Relaxed structures from a DFT study of gaseous AlFBr2; name: dibromofluoroaluminium

They can include metastable forms and fragments. An ion may have rearranged or come apart. Learned potentials proposed many of the starting structures.

The neutral form of AlFBr2 (1 Al, 2 Br and 1 F atoms, singlet), relaxed in ωB97X-D3(BJ):
4
pbc="F F F"
Al 0.024 0.077 -0.106
F 0.305 1.029 -1.412
Br 1.61 -0.181 1.419
Br -1.94 -0.925 0.099

The cation of AlFBr2 (1 Al, 2 Br and 1 F atoms, charge +1, doublet), relaxed in ωB97X-D3(BJ):
4
pbc="F F F"
Al 0.059 0.289 -0.332
F 0.263 1.349 -1.522
Br 1.215 -0.529 1.423
Br -1.538 -1.109 0.431

The anion of AlFBr2 (1 Al, 2 Br and 1 F atoms, charge -1, doublet), relaxed in ωB97X-D3(BJ):
4
pbc="F F F"
Al 0.241 -0.327 -0.454
F 0.221 1.158 -1.271
Br 1.523 -0.03 1.516
Br -1.984 -0.801 0.209
